Relaxed surfaces of NiSnB2O6 (P2/c)

Miller indices refer to the conventional cell with roughly a = 5.6 Å, b = 4.7 Å, c = 7.3 Å, beta = 103.4°. A slab's termination, or an adsorbate's site, needn't be the most stable one. Unless it was free, the lattice is the bulk crystal's, which may come from another functional.

A (11-2) slab with OH added as an adsorbate (24 B, 1 H, 12 Ni, 73 O and 12 Sn atoms, net moment 1 μB), relaxed in r2SCAN+U with the first 40 atoms held:
122
Lattice="11.8762 0 0 2.9234 11.632 0 0 0 21.4883" pbc="T T F"
O 10.303 0.831 5.933
O 5.637 1.757 5.927
O 5.825 6.648 5.932
O 13.037 7.573 5.927
O 2.185 3.582 5.962
O 9.279 4.617 5.96
O 9.585 9.398 5.963
O 4.803 10.433 5.96
B 4.549 1.95 6.633
O 11.396 2.853 6.573
O 7.046 4.1 6.562
B 2.188 4.724 6.619
O 3.294 5.613 6.641
B 11.949 7.766 6.633
O 6.919 8.669 6.573
O 2.571 9.915 6.562
B 9.588 10.54 6.619
O 10.695 11.429 6.642
O 3.431 1.103 6.658
B 10.324 1.969 6.672
B 8.163 4.968 6.687
O 10.83 6.919 6.658
B 5.847 7.786 6.672
B 3.687 10.783 6.687
Ni 1.486 1.988 6.832
Sn 5.215 4.948 6.805
Sn 11.076 4.884 6.778
Ni 8.885 7.805 6.833
Sn 6.6 10.701 6.778
Sn 12.615 10.763 6.805
Ni 7.33 1.927 6.852
Ni 2.854 7.743 6.852
O 12.969 5.155 7.422
O 8.493 10.971 7.423
O 0.722 0.225 7.523
O 4.452 3.103 7.517
O 8.12 6.043 7.522
O 11.852 8.919 7.518
O 9.281 2.246 7.565
O 4.804 8.063 7.565
O 6.685 1.723 8.734
O 10.373 4.71 8.708
O 5.517 5.549 8.708
O 2.199 7.554 8.749
O 5.896 10.522 8.707
O 12.917 11.361 8.71
O 1.829 2.607 8.75
O 9.244 8.424 8.76
B 2.965 0.036 9.491
O 4.035 0.873 9.453
O 11.508 2.102 9.458
Sn 3.696 2.905 9.491
B 6.671 2.85 9.473
Sn 9.635 2.911 9.489
B 12.598 2.964 9.507
O 7.759 3.714 9.522
O 3.359 4.938 9.528
B 4.43 5.775 9.491
Ni 7.397 5.817 9.49
Ni 13.337 5.817 9.49
B 10.367 5.855 9.493
O 11.438 6.69 9.462
O 7.039 7.916 9.457
B 2.192 8.673 9.509
Sn 5.16 8.721 9.491
Sn 11.118 8.726 9.509
B 8.13 8.779 9.51
O 3.288 9.532 9.537
O 10.761 10.755 9.538
Ni 8.857 11.629 9.488
B 11.831 11.592 9.492
Ni 14.796 11.629 9.493
O 5.563 3.206 10.232
O 12.585 4.09 10.248
O 8.108 9.907 10.25
O 1.878 0.263 10.274
O 8.897 1.11 10.27
O 9.277 6.077 10.274
O 4.425 6.918 10.276
O 12.974 9.024 10.291
O 9.985 3.562 11.421
O 5.522 9.37 11.417
O 14.065 11.417 11.441
O 2.94 2.706 11.467
O 6.673 5.584 11.462
O 10.326 8.529 11.478
O 6.288 0.66 11.55
O 1.828 6.46 11.561
Ni 11.938 3.877 12.13
Ni 7.452 9.7 12.13
Sn 2.173 0.863 12.178
Sn 8.179 0.937 12.188
Ni 5.905 3.824 12.152
Sn 3.723 6.737 12.204
Sn 9.576 6.678 12.177
O 4.094 0.202 12.343
B 11.103 0.847 12.288
B 8.943 3.844 12.313
O 3.962 4.703 12.328
O 11.493 5.986 12.321
B 6.631 6.654 12.301
B 12.598 6.873 12.345
B 4.478 9.65 12.31
Ni 13.338 9.685 12.333
O 11.329 10.536 12.344
B 5.199 1.089 12.362
O 12.217 1.715 12.424
O 7.868 2.963 12.412
B 2.843 3.856 12.352
O 7.746 7.524 12.426
O 3.412 8.76 12.407
B 10.218 9.681 12.358
O 9.978 1.196 13.02
O 5.212 2.228 13.025
O 5.516 6.997 13.033
O 12.568 8.007 13.013
O 4.503 10.791 13.04
O 1.755 4.048 13.06
O 8.965 4.98 13.056
O 9.133 9.869 13.072
O 13.6 10.372 14.057
H 12.728 10.466 14.477

A (11-2) slab with OH added as an adsorbate (24 B, 1 H, 12 Ni, 73 O and 12 Sn atoms, net moment 1 μB), relaxed in r2SCAN+U with the first 40 atoms held:
122
Lattice="11.8762 0 0 2.9234 11.632 0 0 0 21.4883" pbc="T T F"
O 10.303 0.831 5.933
O 5.637 1.757 5.927
O 5.825 6.648 5.932
O 13.037 7.573 5.927
O 2.185 3.582 5.962
O 9.279 4.617 5.96
O 9.585 9.398 5.963
O 4.803 10.433 5.96
B 4.549 1.95 6.633
O 11.396 2.853 6.573
O 7.046 4.1 6.562
B 2.188 4.724 6.619
O 3.294 5.613 6.641
B 11.949 7.766 6.633
O 6.919 8.669 6.573
O 2.571 9.915 6.562
B 9.588 10.54 6.619
O 10.695 11.429 6.642
O 3.431 1.103 6.658
B 10.324 1.969 6.672
B 8.163 4.968 6.687
O 10.83 6.919 6.658
B 5.847 7.786 6.672
B 3.687 10.783 6.687
Ni 1.486 1.988 6.832
Sn 5.215 4.948 6.805
Sn 11.076 4.884 6.778
Ni 8.885 7.805 6.833
Sn 6.6 10.701 6.778
Sn 12.615 10.763 6.805
Ni 7.33 1.927 6.852
Ni 2.854 7.743 6.852
O 12.969 5.155 7.422
O 8.493 10.971 7.423
O 0.722 0.225 7.523
O 4.452 3.103 7.517
O 8.12 6.043 7.522
O 11.852 8.919 7.518
O 9.281 2.246 7.565
O 4.804 8.063 7.565
O 6.68 1.726 8.73
O 10.377 4.712 8.708
O 5.518 5.546 8.705
O 5.892 10.522 8.705
O 12.923 11.354 8.714
O 1.827 2.607 8.751
O 2.191 7.563 8.753
O 9.241 8.425 8.751
B 2.96 0.033 9.492
Ni 5.932 0.001 9.488
O 4.029 0.871 9.453
O 11.508 2.096 9.469
Sn 3.694 2.902 9.493
B 6.669 2.853 9.469
Sn 9.634 2.91 9.492
B 12.597 2.961 9.512
O 7.758 3.716 9.514
O 3.356 4.938 9.523
B 4.43 5.772 9.485
Ni 7.4 5.816 9.488
Ni 13.336 5.815 9.486
B 10.37 5.858 9.492
O 11.443 6.695 9.462
O 7.042 7.913 9.452
B 2.202 8.675 9.516
Sn 5.167 8.719 9.491
Sn 11.109 8.732 9.502
B 8.13 8.78 9.504
O 3.291 9.535 9.537
O 10.757 10.759 9.501
B 11.827 11.596 9.484
Ni 14.795 11.623 9.497
O 5.561 3.21 10.228
O 12.585 4.09 10.25
O 8.109 9.908 10.242
O 1.872 0.257 10.276
O 8.893 1.11 10.263
O 9.281 6.083 10.271
O 4.425 6.915 10.269
O 12.981 9.025 10.309
O 9.989 3.59 11.409
O 5.534 9.363 11.41
O 6.287 0.676 11.543
O 2.933 2.698 11.467
O 6.678 5.586 11.456
O 10.316 8.527 11.454
O 14.053 11.371 11.496
O 1.835 6.483 11.566
Ni 5.913 3.823 12.149
Ni 11.937 3.869 12.131
Ni 7.455 9.705 12.127
Sn 2.174 0.843 12.188
Sn 8.179 0.942 12.196
Sn 3.746 6.725 12.202
Sn 9.574 6.687 12.175
Ni 13.302 9.672 12.224
O 11.309 10.548 12.237
O 4.099 0.203 12.341
B 11.089 0.832 12.321
B 2.838 3.85 12.346
B 8.945 3.855 12.305
O 3.959 4.696 12.319
O 11.506 6.035 12.346
B 6.64 6.651 12.303
B 12.609 6.913 12.324
B 4.488 9.63 12.31
B 10.213 9.695 12.321
B 5.199 1.096 12.358
O 12.22 1.687 12.424
O 7.866 2.98 12.391
O 7.748 7.527 12.424
O 3.43 8.732 12.385
O 9.97 1.266 12.979
O 5.209 2.234 13.024
O 5.53 6.98 13.045
O 12.563 8.081 12.969
O 4.525 10.765 13.047
O 1.75 4.052 13.053
O 8.977 4.988 13.055
O 9.141 9.872 13.057
O 13.529 10.249 13.927
H 13.233 9.509 14.475

A (11-2) slab with O2H added as an adsorbate (24 B, 1 H, 12 Ni, 74 O and 12 Sn atoms, net moment 1 μB), relaxed in r2SCAN+U with the first 40 atoms held:
123
Lattice="11.8762 0 0 2.9234 11.632 0 0 0 21.4883" pbc="T T F"
O 10.303 0.831 5.933
O 5.637 1.757 5.927
O 5.825 6.648 5.932
O 13.037 7.573 5.927
O 2.185 3.582 5.962
O 9.279 4.617 5.96
O 9.585 9.398 5.963
O 4.803 10.433 5.96
B 4.549 1.95 6.633
O 11.396 2.853 6.573
O 7.046 4.1 6.562
B 2.188 4.724 6.619
O 3.294 5.613 6.641
B 11.949 7.766 6.633
O 6.919 8.669 6.573
O 2.571 9.915 6.562
B 9.588 10.54 6.619
O 10.695 11.429 6.642
O 3.431 1.103 6.658
B 10.324 1.969 6.672
B 8.163 4.968 6.687
O 10.83 6.919 6.658
B 5.847 7.786 6.672
B 3.687 10.783 6.687
Ni 1.486 1.988 6.832
Sn 5.215 4.948 6.805
Sn 11.076 4.884 6.778
Ni 8.885 7.805 6.833
Sn 6.6 10.701 6.778
Sn 12.615 10.763 6.805
Ni 7.33 1.927 6.852
Ni 2.854 7.743 6.852
O 12.969 5.155 7.422
O 8.493 10.971 7.423
O 0.722 0.225 7.523
O 4.452 3.103 7.517
O 8.12 6.043 7.522
O 11.852 8.919 7.518
O 9.281 2.246 7.565
O 4.804 8.063 7.565
O 6.688 1.723 8.735
O 1.83 2.608 8.75
O 10.372 4.709 8.709
O 5.518 5.549 8.709
O 2.205 7.549 8.746
O 5.895 10.522 8.707
O 12.915 11.367 8.708
O 9.24 8.422 8.761
B 2.965 0.036 9.49
O 4.035 0.874 9.452
O 11.51 2.103 9.457
B 6.672 2.849 9.476
Sn 3.697 2.906 9.49
Sn 9.638 2.91 9.488
B 12.599 2.966 9.506
O 7.762 3.712 9.53
O 3.361 4.938 9.529
Ni 1.462 5.819 9.495
B 4.431 5.776 9.493
Ni 7.398 5.816 9.494
B 10.367 5.854 9.496
O 11.437 6.69 9.459
O 7.037 7.914 9.46
B 2.191 8.672 9.499
Sn 5.158 8.72 9.494
Sn 11.113 8.725 9.508
B 8.128 8.778 9.511
O 3.287 9.532 9.532
O 10.76 10.757 9.539
Ni 2.922 11.629 9.485
Ni 8.855 11.628 9.486
B 11.832 11.591 9.495
O 5.564 3.205 10.233
O 12.585 4.091 10.247
O 8.106 9.906 10.249
O 1.878 0.266 10.272
O 8.903 1.108 10.28
O 9.279 6.073 10.281
O 4.426 6.918 10.28
O 12.969 9.028 10.268
O 9.99 3.541 11.43
O 5.52 9.379 11.42
O 14.064 11.429 11.428
O 6.28 0.66 11.541
O 2.941 2.706 11.468
O 6.676 5.578 11.465
O 10.334 8.531 11.482
O 1.828 6.457 11.562
Ni 11.94 3.896 12.129
Ni 7.455 9.696 12.132
Sn 2.178 0.865 12.175
Sn 8.167 0.927 12.184
Ni 5.901 3.824 12.154
Sn 3.719 6.738 12.211
Sn 9.583 6.679 12.184
O 4.092 0.199 12.346
B 11.121 0.849 12.269
B 8.948 3.834 12.319
O 3.963 4.702 12.331
O 11.495 5.985 12.319
B 6.633 6.651 12.302
B 4.47 9.652 12.309
Ni 13.321 9.664 12.289
O 11.339 10.542 12.346
B 5.195 1.087 12.36
O 12.218 1.719 12.43
O 7.878 2.946 12.43
B 2.844 3.857 12.355
B 12.601 6.879 12.358
O 7.749 7.52 12.427
O 3.41 8.76 12.406
B 10.226 9.684 12.364
O 9.99 1.147 13.048
O 5.212 2.226 13.023
O 5.517 6.999 13.029
O 12.577 8.007 13.026
O 4.482 10.799 13.038
O 1.756 4.046 13.062
O 8.969 4.973 13.053
O 9.135 9.878 13.066
H 10.174 0.21 14.336
O 13.726 10.095 14.328
O 13.328 11.143 15.025

A (11-2) slab with O2H added as an adsorbate (24 B, 1 H, 12 Ni, 74 O and 12 Sn atoms, net moment 1 μB), relaxed in r2SCAN+U with the first 40 atoms held:
123
Lattice="11.8762 0 0 2.9234 11.632 0 0 0 21.4883" pbc="T T F"
O 10.303 0.831 5.933
O 5.637 1.757 5.927
O 5.825 6.648 5.932
O 13.037 7.573 5.927
O 2.185 3.582 5.962
O 9.279 4.617 5.96
O 9.585 9.398 5.963
O 4.803 10.433 5.96
B 4.549 1.95 6.633
O 11.396 2.853 6.573
O 7.046 4.1 6.562
B 2.188 4.724 6.619
O 3.294 5.613 6.641
B 11.949 7.766 6.633
O 6.919 8.669 6.573
O 2.571 9.915 6.562
B 9.588 10.54 6.619
O 10.695 11.429 6.642
O 3.431 1.103 6.658
B 10.324 1.969 6.672
B 8.163 4.968 6.687
O 10.83 6.919 6.658
B 5.847 7.786 6.672
B 3.687 10.783 6.687
Ni 1.486 1.988 6.832
Sn 5.215 4.948 6.805
Sn 11.076 4.884 6.778
Ni 8.885 7.805 6.833
Sn 6.6 10.701 6.778
Sn 12.615 10.763 6.805
Ni 7.33 1.927 6.852
Ni 2.854 7.743 6.852
O 12.969 5.155 7.422
O 8.493 10.971 7.423
O 0.722 0.225 7.523
O 4.452 3.103 7.517
O 8.12 6.043 7.522
O 11.852 8.919 7.518
O 9.281 2.246 7.565
O 4.804 8.063 7.565
O 6.683 1.724 8.734
O 10.372 4.71 8.708
O 5.518 5.549 8.708
O 2.206 7.549 8.745
O 5.897 10.523 8.708
O 12.915 11.363 8.71
O 1.83 2.605 8.752
O 9.24 8.425 8.759
B 2.966 0.035 9.492
O 4.035 0.873 9.457
O 11.508 2.101 9.462
Sn 3.696 2.906 9.491
B 6.67 2.851 9.473
Sn 9.634 2.91 9.49
B 12.598 2.963 9.509
O 7.758 3.716 9.519
O 3.361 4.939 9.53
B 4.431 5.776 9.49
Ni 7.397 5.817 9.49
Ni 13.336 5.817 9.492
B 10.365 5.855 9.492
O 11.437 6.69 9.459
O 7.037 7.918 9.46
B 2.192 8.67 9.499
Sn 5.159 8.723 9.491
Sn 11.113 8.726 9.506
B 8.129 8.78 9.511
O 3.287 9.532 9.536
O 10.759 10.756 9.535
Ni 8.858 11.63 9.49
B 11.829 11.593 9.492
Ni 14.793 11.629 9.497
O 5.563 3.205 10.234
O 12.587 4.089 10.248
O 1.878 0.26 10.276
O 8.894 1.11 10.27
O 9.276 6.082 10.273
O 4.427 6.919 10.276
O 12.97 9.024 10.27
O 8.11 9.907 10.252
O 9.983 3.576 11.415
O 5.524 9.381 11.419
O 2.942 2.707 11.469
O 6.672 5.586 11.462
O 10.338 8.528 11.483
O 14.07 11.422 11.458
O 6.292 0.66 11.561
O 1.827 6.457 11.556
Ni 11.94 3.885 12.129
Ni 7.463 9.699 12.132
Sn 2.175 0.862 12.177
Sn 8.188 0.934 12.196
Ni 5.908 3.822 12.152
Sn 3.719 6.734 12.2
Sn 9.581 6.678 12.177
B 11.103 0.864 12.287
B 8.941 3.848 12.311
O 3.965 4.703 12.332
O 11.495 5.985 12.322
B 6.631 6.656 12.302
B 4.479 9.649 12.311
Ni 13.327 9.657 12.28
O 11.345 10.536 12.341
O 4.094 0.202 12.352
B 5.202 1.09 12.37
O 12.228 1.722 12.434
O 7.866 2.967 12.407
B 2.846 3.857 12.355
B 12.603 6.873 12.361
O 7.747 7.525 12.428
O 3.415 8.76 12.404
B 10.234 9.682 12.364
O 9.984 1.234 13.002
O 5.211 2.229 13.034
O 5.514 7.001 13.033
O 12.596 7.995 13.042
O 1.759 4.051 13.066
O 8.966 4.982 13.059
O 9.145 9.868 13.074
O 4.498 10.787 13.057
O 13.612 10.36 14.203
O 14.157 9.455 15.002
H 14.235 9.923 15.855

A (11-2) slab with O2H added as an adsorbate (24 B, 1 H, 12 Ni, 74 O and 12 Sn atoms, net moment 1 μB), relaxed in r2SCAN+U with the first 40 atoms held:
123
Lattice="11.8762 0 0 2.9234 11.632 0 0 0 21.4883" pbc="T T F"
O 10.303 0.831 5.933
O 5.637 1.757 5.927
O 5.825 6.648 5.932
O 13.037 7.573 5.927
O 2.185 3.582 5.962
O 9.279 4.617 5.96
O 9.585 9.398 5.963
O 4.803 10.433 5.96
B 4.549 1.95 6.633
O 11.396 2.853 6.573
O 7.046 4.1 6.562
B 2.188 4.724 6.619
O 3.294 5.613 6.641
B 11.949 7.766 6.633
O 6.919 8.669 6.573
O 2.571 9.915 6.562
B 9.588 10.54 6.619
O 10.695 11.429 6.642
O 3.431 1.103 6.658
B 10.324 1.969 6.672
B 8.163 4.968 6.687
O 10.83 6.919 6.658
B 5.847 7.786 6.672
B 3.687 10.783 6.687
Ni 1.486 1.988 6.832
Sn 5.215 4.948 6.805
Sn 11.076 4.884 6.778
Ni 8.885 7.805 6.833
Sn 6.6 10.701 6.778
Sn 12.615 10.763 6.805
Ni 7.33 1.927 6.852
Ni 2.854 7.743 6.852
O 12.969 5.155 7.422
O 8.493 10.971 7.423
O 0.722 0.225 7.523
O 4.452 3.103 7.517
O 8.12 6.043 7.522
O 11.852 8.919 7.518
O 9.281 2.246 7.565
O 4.804 8.063 7.565
O 6.684 1.724 8.734
O 10.372 4.709 8.707
O 5.516 5.55 8.707
O 2.204 7.548 8.745
O 5.898 10.524 8.709
O 12.916 11.362 8.711
O 1.83 2.609 8.751
O 9.241 8.422 8.759
B 2.967 0.037 9.494
Ni 11.873 0.002 9.496
O 4.037 0.874 9.455
O 11.508 2.104 9.46
Sn 3.696 2.905 9.493
B 6.67 2.851 9.472
Sn 9.633 2.908 9.491
B 12.598 2.966 9.508
O 7.758 3.716 9.517
O 3.357 4.94 9.528
B 4.428 5.776 9.489
Ni 7.396 5.817 9.488
Ni 13.334 5.816 9.486
B 10.367 5.854 9.491
O 11.438 6.689 9.46
O 7.037 7.918 9.457
B 2.193 8.669 9.5
Sn 5.16 8.724 9.491
Sn 11.113 8.725 9.503
B 8.129 8.779 9.511
O 3.286 9.531 9.536
O 10.759 10.754 9.532
Ni 8.86 11.63 9.493
B 11.828 11.593 9.492
O 5.563 3.207 10.232
O 12.586 4.093 10.249
O 1.88 0.264 10.276
O 8.891 1.11 10.27
O 9.277 6.082 10.271
O 4.424 6.92 10.274
O 12.97 9.019 10.274
O 8.115 9.905 10.254
O 9.985 3.579 11.413
O 5.522 9.373 11.419
O 2.939 2.709 11.47
O 6.675 5.588 11.459
O 10.358 8.516 11.49
O 14.073 11.435 11.451
O 6.296 0.661 11.561
O 1.825 6.471 11.573
Ni 11.941 3.868 12.131
Ni 7.457 9.704 12.133
Sn 2.175 0.861 12.183
Sn 8.19 0.936 12.203
Ni 5.912 3.823 12.152
Sn 3.734 6.736 12.202
Sn 9.57 6.678 12.174
Ni 13.329 9.693 12.25
O 4.097 0.202 12.345
B 11.105 0.872 12.288
B 8.942 3.848 12.309
O 3.966 4.706 12.324
O 11.494 5.999 12.338
B 6.634 6.657 12.3
B 4.477 9.647 12.313
O 11.343 10.535 12.323
B 5.202 1.091 12.366
O 12.23 1.73 12.428
O 7.867 2.97 12.402
B 2.844 3.862 12.35
B 12.611 6.852 12.382
O 7.746 7.53 12.421
O 3.415 8.754 12.414
B 10.233 9.684 12.353
O 9.985 1.241 12.997
O 5.208 2.232 13.024
O 5.522 6.997 13.036
O 4.495 10.789 13.045
O 1.757 4.067 13.056
O 8.967 4.984 13.055
O 12.63 7.979 13.093
O 9.145 9.867 13.063
O 13.568 10.277 14.233
H 12.876 8.577 14.409
O 13.188 9.324 15.061

A (11-2) slab (24 B, 12 Ni, 72 O and 12 Sn atoms), relaxed in r2SCAN+U with the first 40 atoms held:
120
Lattice="11.8762 0 0 2.9234 11.632 0 0 0 21.4883" pbc="T T F"
O 10.303 0.831 5.933
O 5.637 1.757 5.927
O 5.825 6.648 5.932
O 13.037 7.573 5.927
O 2.185 3.582 5.962
O 9.279 4.617 5.96
O 9.585 9.398 5.963
O 4.803 10.433 5.96
B 4.549 1.95 6.633
O 11.396 2.853 6.573
O 7.046 4.1 6.562
B 2.188 4.724 6.619
O 3.294 5.613 6.641
B 11.949 7.766 6.633
O 6.919 8.669 6.573
O 2.571 9.915 6.562
B 9.588 10.54 6.619
O 10.695 11.429 6.642
O 3.431 1.103 6.658
B 10.324 1.969 6.672
B 8.163 4.968 6.687
O 10.83 6.919 6.658
B 5.847 7.786 6.672
B 3.687 10.783 6.687
Ni 1.486 1.988 6.832
Sn 5.215 4.948 6.805
Sn 11.076 4.884 6.778
Ni 8.885 7.805 6.833
Sn 6.6 10.701 6.778
Sn 12.615 10.763 6.805
Ni 7.33 1.927 6.852
Ni 2.854 7.743 6.852
O 12.969 5.155 7.422
O 8.493 10.971 7.423
O 0.722 0.225 7.523
O 4.452 3.103 7.517
O 8.12 6.043 7.522
O 11.852 8.919 7.518
O 9.281 2.246 7.565
O 4.804 8.063 7.565
O 6.687 1.723 8.736
O 10.372 4.707 8.708
O 5.516 5.551 8.71
O 2.211 7.538 8.736
O 5.896 10.523 8.709
O 12.916 11.366 8.71
O 1.83 2.609 8.753
O 9.23 8.424 8.753
B 2.967 0.036 9.495
Ni 5.936 -0.001 9.493
O 4.036 0.874 9.456
O 11.51 2.1 9.463
B 6.673 2.849 9.476
Sn 3.698 2.907 9.493
Sn 9.636 2.907 9.494
B 12.599 2.964 9.511
O 7.761 3.714 9.524
O 3.359 4.94 9.531
B 4.429 5.778 9.493
Ni 7.398 5.815 9.493
Ni 13.336 5.815 9.493
B 10.366 5.852 9.494
O 11.436 6.69 9.457
O 7.034 7.916 9.463
B 2.197 8.665 9.476
Sn 5.159 8.723 9.494
Sn 11.097 8.723 9.493
B 8.122 8.781 9.511
O 3.285 9.53 9.524
O 10.759 10.756 9.531
B 11.829 11.593 9.493
Ni 14.798 11.63 9.493
O 5.565 3.205 10.234
O 12.965 9.021 10.234
O 1.879 0.263 10.277
O 8.899 1.106 10.279
O 12.584 4.091 10.251
O 9.279 6.079 10.277
O 4.423 6.922 10.279
O 8.108 9.907 10.251
O 9.991 3.567 11.422
O 5.515 9.384 11.422
O 2.943 2.71 11.469
O 6.674 5.587 11.465
O 10.343 8.526 11.47
O 14.073 11.404 11.464
O 6.302 0.658 11.565
O 1.825 6.474 11.566
Ni 11.942 3.886 12.135
Ni 7.465 9.704 12.136
Sn 2.18 0.867 12.182
Sn 8.195 0.928 12.209
Ni 5.911 3.825 12.155
Sn 3.719 6.745 12.209
Sn 9.58 6.682 12.182
Ni 13.31 9.641 12.154
O 4.1 0.201 12.346
B 11.108 0.846 12.299
B 8.947 3.844 12.315
O 3.964 4.71 12.329
O 11.5 6.017 12.346
B 6.632 6.661 12.3
B 4.471 9.661 12.315
O 11.364 10.526 12.329
B 5.207 1.09 12.368
O 12.224 1.715 12.423
O 7.876 2.96 12.414
B 2.847 3.863 12.354
B 12.606 6.906 12.369
O 7.748 7.53 12.424
O 3.4 8.776 12.414
B 10.246 9.679 12.354
O 9.992 1.195 13.027
O 5.21 2.232 13.025
O 5.515 7.012 13.028
O 12.611 8.048 13.026
O 1.758 4.054 13.061
O 8.969 4.982 13.055
O 9.158 9.873 13.06
O 4.492 10.799 13.055
